Relaxed structures from a DFT study of Mn on Mo's site beside a vacancy of Se in free-standing monolayer 2H-MoSe2

They can include metastable forms and reference structures, such as a clean host or a free molecule. Learned potentials proposed many of the starting structures, and made any amorphous part.

A slab (MnMo35Se71, charge -2, net moment 5 μB), relaxed in r2SCAN+rVV10:
107
Lattice="19.822 0 0 -9.911 17.1663 0 0 0 19" pbc="T T F"
Se 3.371 1.913 7.797
Se 16.449 1.913 7.798
Se -1.66 4.834 7.8
Se 1.659 4.834 7.8
Se -6.566 13.312 7.847
Se 6.565 13.313 7.847
Se -8.199 16.15 7.786
Se 8.199 16.151 7.787
Se 6.631 1.906 7.883
Se 9.91 1.906 7.901
Se 13.189 1.906 7.884
Se 4.957 4.781 7.895
Se 8.261 4.768 7.903
Se 11.56 4.768 7.903
Se 14.864 4.78 7.895
Se -0.001 7.645 7.889
Se 6.606 7.63 7.899
Se 9.91 7.626 7.907
Se 13.215 7.63 7.899
Se -3.308 7.658 7.876
Se 3.306 7.658 7.876
Se -4.945 10.485 7.892
Se -1.647 10.498 7.887
Se 1.645 10.498 7.887
Se 4.943 10.485 7.892
Se 8.251 10.481 7.891
Se 11.569 10.481 7.891
Se -3.284 13.342 7.883
Se 3.283 13.342 7.883
Se 9.91 13.335 7.869
Se -0.001 13.35 7.89
Se -4.918 16.195 7.854
Se -1.64 16.208 7.886
Se 1.638 16.208 7.887
Se 4.917 16.195 7.855
Se -0.002 1.753 8.293
Mn 9.911 16.733 9.348
Mo 1.808 2.958 9.443
Mo 18.011 2.96 9.444
Mo 3.357 0.029 9.477
Mo 16.464 0.029 9.478
Mo 4.964 2.843 9.525
Mo 14.856 2.843 9.526
Mo -0.001 5.712 9.514
Mo -3.284 5.76 9.524
Mo 3.283 5.76 9.524
Mo -1.658 8.598 9.542
Mo 1.656 8.598 9.542
Mo -6.593 11.443 9.542
Mo -3.294 11.444 9.547
Mo -0.001 11.447 9.549
Mo 3.292 11.444 9.547
Mo 6.591 11.443 9.542
Mo 9.91 11.439 9.533
Mo -8.198 14.266 9.49
Mo -4.947 14.289 9.524
Mo -1.647 14.304 9.546
Mo 1.645 14.304 9.546
Mo 4.945 14.289 9.525
Mo 8.197 14.267 9.49
Mo -3.292 17.157 9.535
Mo 3.291 17.157 9.535
Mo 8.261 2.857 9.556
Mo 11.559 2.857 9.556
Mo 6.608 5.725 9.552
Mo 9.91 5.719 9.562
Mo 13.212 5.725 9.553
Mo -4.95 8.587 9.551
Mo 4.949 8.587 9.551
Mo 8.254 8.584 9.555
Mo 11.566 8.584 9.556
Mo -0.001 17.159 9.552
Se 9.911 13.383 11.14
Se -8.303 16.266 11.075
Se 8.303 16.266 11.074
Se 3.272 1.881 11.179
Se 6.597 1.898 11.198
Se 9.91 1.901 11.212
Se 13.223 1.898 11.199
Se 16.549 1.881 11.18
Se -1.642 4.75 11.181
Se 1.641 4.749 11.18
Se 4.931 4.763 11.176
Se 8.251 4.765 11.214
Se 11.569 4.765 11.214
Se 14.89 4.763 11.177
Se -3.296 7.635 11.205
Se -0.001 7.616 11.178
Se 3.294 7.635 11.205
Se 6.6 7.629 11.21
Se 9.91 7.633 11.211
Se 13.22 7.629 11.21
Se -4.949 10.494 11.205
Se -1.648 10.493 11.208
Se 1.647 10.492 11.208
Se 4.948 10.494 11.205
Se 8.257 10.503 11.199
Se 11.563 10.503 11.199
Se -6.598 13.358 11.194
Se -3.304 13.355 11.197
Se -0.001 13.353 11.206
Se 3.302 13.355 11.197
Se 6.597 13.358 11.194
Se -4.97 16.211 11.169
Se -1.657 16.209 11.205
Se 1.655 16.209 11.205
Se 4.969 16.211 11.169

A slab (MnMo35Se71, charge -2, net moment 3 μB), relaxed in HSE06:
107
Lattice="19.6876 0 0 -9.8438 17.05 0 0 0 19" pbc="T T F"
Se 0 1.89 7.82
Se 3.273 1.902 7.821
Se 16.414 1.902 7.821
Se -1.659 4.804 7.788
Se 1.659 4.804 7.788
Se -8.187 16.042 7.817
Se 8.186 16.041 7.816
Se 6.56 1.896 7.887
Se 9.844 1.897 7.906
Se 13.128 1.897 7.887
Se 4.921 4.744 7.884
Se 8.201 4.734 7.912
Se 11.486 4.734 7.912
Se 14.767 4.744 7.884
Se -3.286 7.6 7.885
Se 0 7.632 7.857
Se 3.286 7.6 7.885
Se 6.56 7.575 7.91
Se 9.844 7.57 7.92
Se 13.128 7.575 7.91
Se -4.916 10.416 7.904
Se -1.641 10.441 7.891
Se 1.641 10.441 7.891
Se 4.916 10.416 7.904
Se 8.196 10.402 7.912
Se 11.492 10.402 7.913
Se -6.542 13.232 7.873
Se 6.542 13.231 7.873
Se 9.844 13.217 7.885
Se -3.274 13.259 7.896
Se 0 13.27 7.897
Se 3.274 13.259 7.896
Se -4.903 16.085 7.855
Se -1.636 16.105 7.895
Se 1.636 16.105 7.895
Se 4.903 16.085 7.856
Mo -1.577 2.934 9.375
Mo 1.577 2.935 9.375
Mn 9.842 16.923 9.39
Mo 3.305 0 9.471
Mo 9.844 0.001 9.549
Mo 16.383 0 9.471
Mo 4.895 2.844 9.508
Mo 14.792 2.844 9.508
Mo -3.26 5.694 9.515
Mo 0 5.712 9.466
Mo 3.26 5.695 9.515
Mo -1.639 8.543 9.529
Mo 1.639 8.543 9.529
Mo -3.276 11.37 9.55
Mo 0 11.377 9.545
Mo 3.276 11.37 9.55
Mo 8.187 14.139 9.513
Mo 11.501 14.139 9.513
Mo -4.921 14.206 9.533
Mo -1.639 14.213 9.547
Mo 1.639 14.213 9.547
Mo 4.921 14.206 9.532
Mo -3.289 17.046 9.531
Mo 3.289 17.046 9.531
Mo 8.193 2.835 9.552
Mo 11.494 2.836 9.552
Mo 6.55 5.68 9.552
Mo 9.844 5.675 9.564
Mo 13.137 5.68 9.552
Mo -4.913 8.524 9.553
Mo 4.913 8.524 9.553
Mo 8.196 8.514 9.565
Mo 11.491 8.514 9.565
Mo 9.844 11.346 9.553
Mo -6.547 11.362 9.553
Mo 6.546 11.362 9.553
Se 3.136 1.919 11.086
Se 16.551 1.919 11.087
Se -1.572 4.703 11.134
Se 1.572 4.704 11.134
Se -8.265 16.156 11.078
Se 8.264 16.156 11.08
Se 6.517 1.892 11.179
Se 9.844 1.893 11.199
Se 13.17 1.892 11.179
Se 4.881 4.72 11.172
Se 8.188 4.726 11.204
Se 11.499 4.726 11.204
Se 14.806 4.72 11.172
Se -3.258 7.566 11.185
Se 0 7.569 11.156
Se 3.258 7.566 11.185
Se 6.546 7.568 11.207
Se 9.844 7.57 11.212
Se 13.141 7.568 11.207
Se -4.911 10.418 11.204
Se -1.636 10.422 11.194
Se 1.636 10.422 11.194
Se 4.911 10.418 11.204
Se 8.195 10.416 11.204
Se 11.493 10.416 11.204
Se -6.56 13.269 11.196
Se -3.286 13.271 11.192
Se 0 13.269 11.197
Se 3.285 13.271 11.192
Se 6.56 13.268 11.196
Se 9.844 13.26 11.174
Se -4.954 16.117 11.168
Se -1.652 16.11 11.191
Se 1.652 16.11 11.191
Se 4.954 16.117 11.168

A slab (MnMo35Se71, charge -2, net moment 1 μB), relaxed in HSE06:
107
Lattice="19.6876 0 0 -9.8438 17.05 0 0 0 19" pbc="T T F"
Se 3.366 1.905 7.797
Se 16.321 1.905 7.797
Se -1.649 4.764 7.81
Se 1.649 4.765 7.81
Se -8.125 16.074 7.812
Se 8.124 16.073 7.812
Se 6.596 1.893 7.888
Se 9.843 1.893 7.906
Se 13.091 1.893 7.888
Se 4.934 4.747 7.892
Se 8.209 4.741 7.907
Se 11.478 4.741 7.907
Se 14.753 4.747 7.892
Se -3.284 7.591 7.883
Se 0 7.575 7.889
Se 3.284 7.591 7.883
Se 6.565 7.586 7.904
Se 9.844 7.587 7.912
Se 13.122 7.586 7.904
Se -4.913 10.415 7.901
Se -1.636 10.415 7.894
Se 1.635 10.415 7.894
Se 4.913 10.415 7.901
Se 8.2 10.429 7.899
Se 11.487 10.429 7.899
Se -6.518 13.238 7.861
Se -3.258 13.246 7.891
Se 0 13.249 7.898
Se 3.257 13.246 7.891
Se 6.517 13.238 7.861
Se 9.844 13.287 7.887
Se -4.862 16.084 7.853
Se -1.621 16.092 7.891
Se 1.62 16.092 7.891
Se 4.861 16.084 7.853
Se 0 1.789 7.992
Mo 1.762 2.853 9.412
Mo 17.925 2.853 9.413
Mn 9.843 16.788 9.368
Mo 3.372 0.039 9.476
Mo 16.315 0.04 9.476
Mo 4.941 2.83 9.52
Mo 14.746 2.83 9.521
Mo -3.267 5.695 9.515
Mo 0 5.655 9.504
Mo 3.266 5.695 9.515
Mo 6.568 5.692 9.548
Mo 13.119 5.692 9.548
Mo -4.917 8.524 9.549
Mo -1.643 8.523 9.539
Mo 1.643 8.523 9.539
Mo 4.916 8.524 9.549
Mo -6.552 11.374 9.543
Mo -3.27 11.361 9.548
Mo 0 11.358 9.549
Mo 3.269 11.361 9.548
Mo 6.551 11.374 9.544
Mo 9.843 11.386 9.536
Mo -8.129 14.211 9.497
Mo -4.901 14.196 9.527
Mo -1.631 14.202 9.547
Mo 1.631 14.202 9.547
Mo 4.9 14.196 9.527
Mo 8.128 14.211 9.497
Mo -3.255 17.038 9.533
Mo 3.254 17.038 9.533
Mo 8.21 2.843 9.553
Mo 11.477 2.843 9.553
Mo 9.844 5.69 9.559
Mo 8.201 8.539 9.555
Mo 11.486 8.54 9.555
Mo 0 17.041 9.551
Se -1.625 4.664 11.137
Se 1.625 4.664 11.137
Se 9.844 13.332 11.133
Se -8.224 16.191 11.07
Se 8.222 16.191 11.071
Se 3.257 1.884 11.16
Se 6.561 1.887 11.187
Se 9.844 1.89 11.202
Se 13.126 1.887 11.187
Se 16.43 1.884 11.16
Se 4.903 4.731 11.167
Se 8.198 4.739 11.203
Se 11.489 4.739 11.203
Se 14.784 4.731 11.167
Se 0 7.54 11.167
Se -3.27 7.561 11.19
Se 3.27 7.561 11.19
Se 6.558 7.583 11.2
Se 9.844 7.591 11.202
Se 13.129 7.583 11.2
Se -4.916 10.42 11.195
Se -1.637 10.405 11.198
Se 1.636 10.405 11.198
Se 4.916 10.42 11.195
Se 8.206 10.447 11.193
Se 11.481 10.447 11.193
Se -6.546 13.279 11.188
Se -3.275 13.258 11.192
Se 0 13.251 11.199
Se 3.275 13.258 11.192
Se 6.546 13.279 11.188
Se -4.914 16.104 11.169
Se -1.638 16.095 11.199
Se 1.637 16.095 11.199
Se 4.913 16.104 11.169

A slab (MnMo35Se71, charge -2, net moment 5 μB), relaxed in HSE06:
107
Lattice="19.6876 0 0 -9.8438 17.05 0 0 0 19" pbc="T T F"
Se 3.338 1.883 7.816
Se 16.349 1.883 7.817
Se -1.655 4.843 7.79
Se 1.655 4.843 7.789
Se -8.151 16.024 7.821
Se 8.151 16.025 7.821
Se 6.58 1.889 7.896
Se 9.844 1.89 7.913
Se 13.107 1.889 7.897
Se 4.923 4.744 7.901
Se 8.205 4.73 7.914
Se 11.483 4.73 7.914
Se 14.765 4.744 7.901
Se -3.288 7.62 7.883
Se 0 7.615 7.892
Se 3.288 7.62 7.883
Se 6.562 7.575 7.91
Se 9.844 7.569 7.919
Se 13.126 7.575 7.91
Se -4.912 10.416 7.907
Se -1.636 10.436 7.899
Se 1.636 10.436 7.899
Se 4.912 10.416 7.907
Se 8.195 10.402 7.91
Se 11.492 10.402 7.91
Se -6.525 13.217 7.872
Se 6.525 13.217 7.872
Se 9.844 13.224 7.897
Se -3.264 13.252 7.901
Se 0 13.264 7.906
Se 3.264 13.252 7.901
Se -4.885 16.074 7.87
Se -1.63 16.097 7.903
Se 1.63 16.097 7.903
Se 4.885 16.075 7.87
Se 0 1.803 8.211
Mo 1.764 2.976 9.414
Mo 17.923 2.976 9.414
Mn 9.845 16.65 9.416
Mo 4.923 2.824 9.527
Mo 14.764 2.825 9.527
Mo -3.265 5.733 9.52
Mo 0 5.698 9.505
Mo 3.265 5.733 9.52
Mo -1.647 8.548 9.544
Mo 1.647 8.548 9.544
Mo 9.844 11.344 9.55
Mo -8.152 14.134 9.517
Mo 8.152 14.134 9.517
Mo -4.911 14.189 9.54
Mo 4.911 14.189 9.54
Mo -6.505 17.045 9.495
Mo -3.272 17.039 9.544
Mo 3.272 17.039 9.544
Mo 6.505 17.046 9.495
Mo 8.203 2.834 9.56
Mo 11.484 2.834 9.56
Mo 6.561 5.682 9.554
Mo 9.844 5.674 9.565
Mo 13.126 5.682 9.554
Mo -4.918 8.529 9.556
Mo 4.918 8.529 9.556
Mo 8.198 8.515 9.563
Mo 11.49 8.516 9.563
Mo -6.545 11.356 9.555
Mo -3.271 11.366 9.557
Mo 0 11.374 9.557
Mo 3.271 11.366 9.557
Mo 6.545 11.357 9.555
Mo -1.635 14.207 9.556
Mo 1.635 14.207 9.556
Mo 0 17.044 9.56
Se -8.222 16.119 11.121
Se 8.223 16.12 11.121
Se 3.221 1.878 11.155
Se 6.543 1.887 11.195
Se 9.844 1.888 11.21
Se 13.144 1.887 11.195
Se 16.466 1.878 11.156
Se -1.63 4.737 11.164
Se 1.63 4.737 11.164
Se 4.892 4.729 11.169
Se 8.194 4.728 11.209
Se 11.493 4.728 11.209
Se 14.796 4.73 11.169
Se -3.273 7.587 11.2
Se 0 7.575 11.172
Se 3.272 7.587 11.2
Se 6.554 7.57 11.208
Se 9.844 7.571 11.211
Se 13.134 7.57 11.208
Se -4.912 10.417 11.208
Se -1.636 10.423 11.208
Se 1.636 10.423 11.208
Se 4.912 10.418 11.208
Se 8.198 10.415 11.204
Se 11.489 10.415 11.204
Se -6.547 13.252 11.206
Se -3.278 13.261 11.202
Se 0 13.264 11.209
Se 3.278 13.261 11.202
Se 6.547 13.252 11.206
Se 9.844 13.261 11.161
Se -4.929 16.096 11.182
Se -1.644 16.101 11.206
Se 1.644 16.101 11.206
Se 4.929 16.096 11.183

A slab (MnMo35Se71, charge -2, net moment 1 μB), relaxed in HSE06:
107
Lattice="19.6876 0 0 -9.8438 17.05 0 0 0 19" pbc="T T F"
Se 3.356 1.9 7.8
Se 16.368 1.87 7.803
Se -1.65 4.822 7.784
Se 1.662 4.813 7.789
Se 8.176 16.042 7.843
Se 0.017 1.933 7.873
Se 6.589 1.891 7.896
Se 9.849 1.89 7.914
Se 13.112 1.884 7.893
Se 4.935 4.747 7.892
Se 8.211 4.734 7.915
Se 11.485 4.732 7.915
Se 14.764 4.736 7.891
Se -3.289 7.606 7.889
Se 0.002 7.611 7.881
Se 3.288 7.609 7.884
Se 6.565 7.58 7.915
Se 9.846 7.575 7.925
Se 13.126 7.578 7.914
Se -4.923 10.425 7.914
Se -1.643 10.433 7.903
Se 1.636 10.432 7.903
Se 4.913 10.415 7.912
Se 8.197 10.409 7.919
Se 11.488 10.412 7.92
Se 3.265 13.25 7.906
Se 6.529 13.224 7.878
Se 9.845 13.232 7.9
Se -6.558 13.255 7.888
Se -3.276 13.258 7.908
Se -0.003 13.261 7.909
Se -8.215 16.096 7.852
Se -4.894 16.085 7.865
Se -1.63 16.097 7.904
Se 1.632 16.094 7.906
Se 4.889 16.07 7.876
Mo 1.74 2.899 9.378
Mo 17.992 2.916 9.367
Mn 9.801 17.009 9.417
Mo 3.332 0.034 9.482
Mo 4.927 2.834 9.521
Mo 14.777 2.819 9.516
Mo -3.266 5.699 9.513
Mo 0.005 5.689 9.487
Mo 3.27 5.714 9.511
Mo -1.642 8.536 9.542
Mo 1.644 8.537 9.541
Mo 8.164 14.132 9.528
Mo -4.924 14.209 9.543
Mo 4.91 14.192 9.546
Mo 11.489 14.172 9.53
Mo -3.273 17.039 9.542
Mo 3.278 17.041 9.545
Mo 6.54 17.024 9.488
Mo 8.21 2.837 9.56
Mo 11.493 2.834 9.56
Mo 6.566 5.683 9.555
Mo 9.848 5.677 9.569
Mo 13.134 5.678 9.554
Mo -4.918 8.528 9.559
Mo 4.914 8.525 9.559
Mo 8.2 8.52 9.569
Mo 11.491 8.519 9.569
Mo -6.555 11.376 9.562
Mo -3.278 11.368 9.56
Mo -0.003 11.369 9.559
Mo 3.271 11.364 9.561
Mo 6.543 11.359 9.562
Mo 9.84 11.354 9.562
Mo -1.638 14.208 9.558
Mo 1.635 14.204 9.56
Mo 0.002 17.044 9.561
Se 3.217 1.894 11.142
Se 16.507 1.881 11.117
Se -1.602 4.687 11.126
Se 1.624 4.686 11.122
Se 8.251 16.139 11.097
Se -8.284 16.215 11.085
Se 6.546 1.889 11.19
Se 9.85 1.889 11.21
Se 13.157 1.887 11.192
Se 4.894 4.73 11.169
Se 8.198 4.73 11.211
Se 11.5 4.728 11.21
Se 14.803 4.716 11.169
Se -3.267 7.565 11.191
Se 0.002 7.556 11.168
Se 3.266 7.568 11.195
Se 6.553 7.57 11.21
Se 9.846 7.574 11.216
Se 13.138 7.567 11.21
Se -4.919 10.423 11.21
Se -1.64 10.415 11.207
Se 1.633 10.414 11.207
Se 4.909 10.413 11.212
Se 8.195 10.418 11.213
Se 11.49 10.422 11.211
Se -6.57 13.286 11.205
Se -3.289 13.268 11.202
Se -0.004 13.26 11.21
Se 3.277 13.259 11.207
Se 6.546 13.255 11.215
Se 9.843 13.267 11.188
Se -4.945 16.116 11.178
Se -1.647 16.103 11.206
Se 1.647 16.101 11.207
Se 4.939 16.099 11.18

A slab (MnMo35Se71, charge +1, net moment 2 μB), relaxed in rev-vdW-DF2:
107
Lattice="19.8217 0 0 -9.9108 17.1661 0 0 0 19" pbc="T T F"
Se 3.316 1.938 7.802
Se 16.506 1.938 7.806
Se -1.675 4.769 7.807
Se 1.673 4.769 7.805
Se -6.598 13.33 7.833
Se 6.598 13.331 7.835
Se 9.91 13.321 7.832
Se -8.267 16.177 7.775
Se -4.957 16.215 7.834
Se 4.958 16.215 7.837
Se 8.266 16.177 7.777
Se 6.613 1.918 7.852
Se 9.912 1.914 7.87
Se 13.21 1.918 7.855
Se 4.962 4.774 7.867
Se 8.261 4.772 7.875
Se 11.561 4.772 7.877
Se 14.86 4.774 7.871
Se -3.311 7.625 7.864
Se 0 7.621 7.859
Se 3.311 7.625 7.862
Se 6.611 7.627 7.873
Se 9.911 7.624 7.879
Se 13.211 7.626 7.874
Se -4.957 10.481 7.868
Se -1.653 10.485 7.861
Se 1.654 10.485 7.861
Se 4.957 10.482 7.868
Se 8.258 10.476 7.864
Se 11.564 10.475 7.864
Se -3.303 13.348 7.854
Se 3.303 13.348 7.856
Se 0.001 13.35 7.861
Se -1.651 16.217 7.857
Se 1.653 16.217 7.858
Se -0.001 1.791 7.988
Mn 9.91 16.967 9.331
Mo 3.268 0.03 9.465
Mo 6.595 0.009 9.519
Mo 9.911 0.002 9.535
Mo 13.227 0.01 9.522
Mo 16.554 0.03 9.469
Mo -1.656 2.898 9.457
Mo 1.657 2.898 9.455
Mo 4.951 2.856 9.524
Mo 8.254 2.861 9.543
Mo 11.568 2.862 9.545
Mo 14.871 2.856 9.528
Mo -3.288 5.712 9.537
Mo 0 5.67 9.499
Mo 3.288 5.712 9.534
Mo 6.607 5.723 9.548
Mo -1.656 8.572 9.532
Mo 1.656 8.572 9.531
Mo 4.956 8.575 9.544
Mo 8.258 8.581 9.549
Mo 11.564 8.581 9.55
Mo 14.865 8.575 9.545
Mo -3.305 11.443 9.534
Mo 0 11.439 9.533
Mo 3.305 11.443 9.535
Mo 6.613 11.446 9.534
Mo 9.911 11.438 9.529
Mo 13.209 11.446 9.533
Mo -8.255 14.307 9.486
Mo -4.97 14.307 9.513
Mo -1.657 14.309 9.529
Mo 1.657 14.309 9.53
Mo 4.97 14.307 9.515
Mo 8.255 14.307 9.488
Mo 9.911 5.719 9.553
Mo 13.215 5.723 9.551
Se -8.36 16.301 11.071
Se 8.362 16.3 11.073
Se 3.231 1.919 11.16
Se 6.592 1.902 11.206
Se 9.91 1.904 11.214
Se 13.229 1.902 11.21
Se 16.592 1.919 11.164
Se -1.617 4.719 11.193
Se 1.618 4.719 11.192
Se 4.945 4.759 11.205
Se 8.255 4.764 11.223
Se 11.565 4.764 11.225
Se 14.876 4.759 11.208
Se -3.297 7.618 11.213
Se 0 7.59 11.184
Se 3.297 7.617 11.211
Se 6.605 7.629 11.224
Se 9.91 7.629 11.225
Se 13.217 7.629 11.225
Se -4.958 10.495 11.209
Se -1.652 10.484 11.205
Se 1.652 10.483 11.205
Se 4.958 10.494 11.209
Se 8.261 10.497 11.214
Se 11.561 10.498 11.214
Se -6.624 13.373 11.191
Se -3.317 13.361 11.197
Se 0 13.354 11.2
Se 3.316 13.361 11.198
Se 6.625 13.373 11.192
Se 9.912 13.373 11.172
Se -5.003 16.233 11.164
Se -1.666 16.217 11.199
Se 1.665 16.217 11.201
Se 5.003 16.233 11.167

A slab (MnMo80Se161, charge +1, net moment 2 μB), relaxed in r2SCAN+rVV10:
242
Lattice="29.733 0 0 -14.8665 25.7495 0 0 0 19" pbc="T T F"
Se 3.325 1.942 7.81
Se 26.407 1.942 7.813
Se -1.68 4.793 7.813
Se 1.679 4.793 7.812
Se -11.537 21.897 7.841
Se 11.536 21.897 7.842
Se 14.866 21.896 7.837
Se -13.173 24.735 7.754
Se 13.171 24.735 7.755
Se -9.887 24.792 7.837
Se 9.887 24.792 7.839
Se 6.623 1.924 7.87
Se 9.919 1.916 7.904
Se 13.217 1.913 7.918
Se 16.516 1.913 7.918
Se 19.815 1.916 7.906
Se 23.111 1.924 7.873
Se 4.97 4.786 7.886
Se 8.269 4.78 7.906
Se 11.568 4.775 7.92
Se 14.867 4.773 7.926
Se 18.166 4.775 7.921
Se 21.465 4.78 7.908
Se 24.763 4.786 7.888
Se -3.316 7.64 7.892
Se 0 7.633 7.884
Se 3.316 7.64 7.89
Se 6.617 7.639 7.908
Se 9.917 7.635 7.923
Se 13.217 7.632 7.929
Se 16.517 7.632 7.93
Se 19.816 7.634 7.924
Se 23.116 7.639 7.91
Se -4.961 10.494 7.915
Se -1.655 10.494 7.902
Se 1.654 10.495 7.901
Se 4.961 10.494 7.914
Se 8.264 10.492 7.923
Se 11.565 10.489 7.929
Se 14.867 10.488 7.931
Se 18.168 10.489 7.929
Se 21.469 10.492 7.923
Se -6.609 13.349 7.92
Se 6.609 13.35 7.92
Se 9.912 13.346 7.923
Se 13.215 13.343 7.924
Se 16.518 13.343 7.924
Se 19.821 13.346 7.923
Se -3.305 13.351 7.916
Se 0 13.353 7.913
Se 3.305 13.352 7.915
Se -8.257 16.204 7.913
Se -4.955 16.209 7.916
Se -1.652 16.212 7.917
Se 1.652 16.212 7.917
Se 4.955 16.209 7.916
Se 8.257 16.204 7.914
Se 11.56 16.199 7.91
Se 14.866 16.197 7.909
Se 18.172 16.198 7.91
Se 13.209 19.048 7.882
Se 16.523 19.048 7.882
Se -9.903 19.055 7.893
Se -6.603 19.067 7.904
Se -3.302 19.072 7.912
Se 0 19.073 7.916
Se 3.302 19.072 7.913
Se 6.603 19.067 7.905
Se 9.903 19.056 7.894
Se -8.247 21.926 7.878
Se -4.949 21.934 7.901
Se -1.65 21.936 7.912
Se 1.65 21.936 7.913
Se 4.95 21.934 7.902
Se 8.247 21.927 7.88
Se -6.595 24.8 7.884
Se -3.298 24.8 7.907
Se 0 24.8 7.915
Se 3.299 24.8 7.908
Se 6.596 24.8 7.886
Se -0.001 1.788 8.06
Mn 14.866 25.434 9.304
Mo 3.304 0.026 9.447
Mo -1.672 2.933 9.443
Mo 1.672 2.933 9.441
Mo 6.599 0.011 9.52
Mo 23.133 0.011 9.523
Mo 26.429 0.026 9.45
Mo 4.953 2.863 9.519
Mo 24.78 2.863 9.522
Mo -3.29 5.719 9.539
Mo 0 5.676 9.502
Mo 3.29 5.719 9.538
Mo -1.657 8.575 9.546
Mo 1.657 8.575 9.546
Mo -8.262 20.029 9.549
Mo 11.564 20.024 9.535
Mo 14.866 20.019 9.523
Mo 18.169 20.024 9.534
Mo -13.193 22.874 9.47
Mo -9.92 22.89 9.51
Mo -6.613 22.894 9.544
Mo 6.613 22.894 9.546
Mo 9.92 22.89 9.512
Mo 13.193 22.874 9.471
Mo 9.907 0.005 9.556
Mo 13.213 0.003 9.571
Mo 16.52 0.003 9.572
Mo 19.826 0.005 9.558
Mo 8.254 2.864 9.553
Mo 11.561 2.864 9.572
Mo 14.866 2.863 9.579
Mo 18.172 2.864 9.574
Mo 21.479 2.864 9.555
Mo 6.608 5.728 9.558
Mo 9.911 5.724 9.575
Mo 13.215 5.723 9.584
Mo 16.518 5.723 9.585
Mo 19.822 5.724 9.577
Mo 23.125 5.728 9.561
Mo 4.957 8.579 9.564
Mo 8.26 8.584 9.578
Mo 11.564 8.583 9.586
Mo 14.866 8.583 9.589
Mo 18.169 8.583 9.587
Mo 21.473 8.584 9.579
Mo 24.776 8.579 9.565
Mo -6.608 11.443 9.578
Mo -3.302 11.44 9.569
Mo 0 11.437 9.562
Mo 3.302 11.44 9.568
Mo 6.608 11.443 9.577
Mo 9.912 11.443 9.584
Mo 13.215 11.443 9.587
Mo 16.518 11.443 9.587
Mo 19.821 11.443 9.584
Mo -8.259 14.303 9.578
Mo -4.956 14.303 9.575
Mo -1.652 14.302 9.572
Mo 1.652 14.302 9.572
Mo 4.956 14.303 9.575
Mo 8.259 14.303 9.578
Mo 11.563 14.303 9.578
Mo 14.866 14.302 9.578
Mo 18.17 14.303 9.578
Mo -9.912 17.163 9.564
Mo -6.609 17.166 9.569
Mo -3.305 17.166 9.572
Mo 0 17.166 9.574
Mo 3.305 17.166 9.573
Mo 6.609 17.166 9.57
Mo 9.912 17.163 9.565
Mo 13.214 17.162 9.559
Mo 16.519 17.162 9.559
Mo -4.959 20.03 9.563
Mo -1.653 20.029 9.571
Mo 1.653 20.029 9.571
Mo 4.959 20.03 9.564
Mo 8.262 20.029 9.55
Mo -3.306 22.892 9.564
Mo 0 22.891 9.571
Mo 3.306 22.892 9.565
Se -13.28 24.868 11.05
Se 3.227 1.919 11.13
Se 26.507 1.919 11.133
Se 14.867 21.96 11.138
Se -9.951 24.816 11.146
Se 9.951 24.816 11.149
Se 13.281 24.867 11.051
Se 6.586 1.905 11.192
Se 9.899 1.907 11.218
Se 13.211 1.907 11.232
Se 16.522 1.907 11.233
Se 19.833 1.907 11.22
Se 23.147 1.905 11.195
Se -1.619 4.73 11.182
Se 1.62 4.73 11.18
Se 4.944 4.758 11.192
Se 8.251 4.764 11.22
Se 11.559 4.766 11.236
Se 14.866 4.767 11.241
Se 18.174 4.767 11.237
Se 21.482 4.764 11.222
Se 24.79 4.758 11.194
Se -3.296 7.615 11.209
Se 0 7.588 11.177
Se 3.296 7.615 11.207
Se 6.602 7.625 11.227
Se 9.908 7.627 11.238
Se 13.213 7.628 11.245
Se 16.519 7.628 11.245
Se 19.825 7.627 11.239
Se 23.131 7.626 11.228
Se -4.951 10.484 11.228
Se -1.648 10.474 11.217
Se 1.648 10.474 11.216
Se 4.951 10.484 11.227
Se 8.257 10.489 11.238
Se 11.562 10.49 11.244
Se 14.866 10.491 11.246
Se 18.171 10.491 11.244
Se 21.476 10.489 11.239
Se -3.302 13.346 11.23
Se 0 13.342 11.226
Se 3.302 13.346 11.229
Se -6.606 13.351 11.235
Se 6.606 13.351 11.235
Se 9.911 13.353 11.238
Se 13.215 13.354 11.24
Se 16.518 13.354 11.239
Se 19.822 13.353 11.238
Se -8.261 16.217 11.228
Se -4.958 16.215 11.23
Se -1.653 16.212 11.23
Se 1.652 16.211 11.23
Se 4.957 16.214 11.23
Se 8.261 16.217 11.229
Se 11.565 16.218 11.226
Se 14.867 16.219 11.223
Se 18.168 16.218 11.226
Se -9.918 19.083 11.207
Se -6.616 19.082 11.218
Se -3.309 19.078 11.225
Se 0 19.076 11.228
Se 3.309 19.078 11.226
Se 6.616 19.082 11.219
Se 9.918 19.083 11.208
Se 13.219 19.085 11.198
Se 16.514 19.085 11.198
Se -8.278 21.95 11.19
Se -4.968 21.943 11.213
Se -1.656 21.939 11.225
Se 1.656 21.939 11.226
Se 4.968 21.943 11.215
Se 8.278 21.949 11.192
Se -11.576 21.953 11.171
Se 11.576 21.952 11.172
Se -6.63 24.804 11.196
Se -3.313 24.799 11.221
Se 0 24.798 11.229
Se 3.313 24.799 11.222
Se 6.63 24.804 11.198
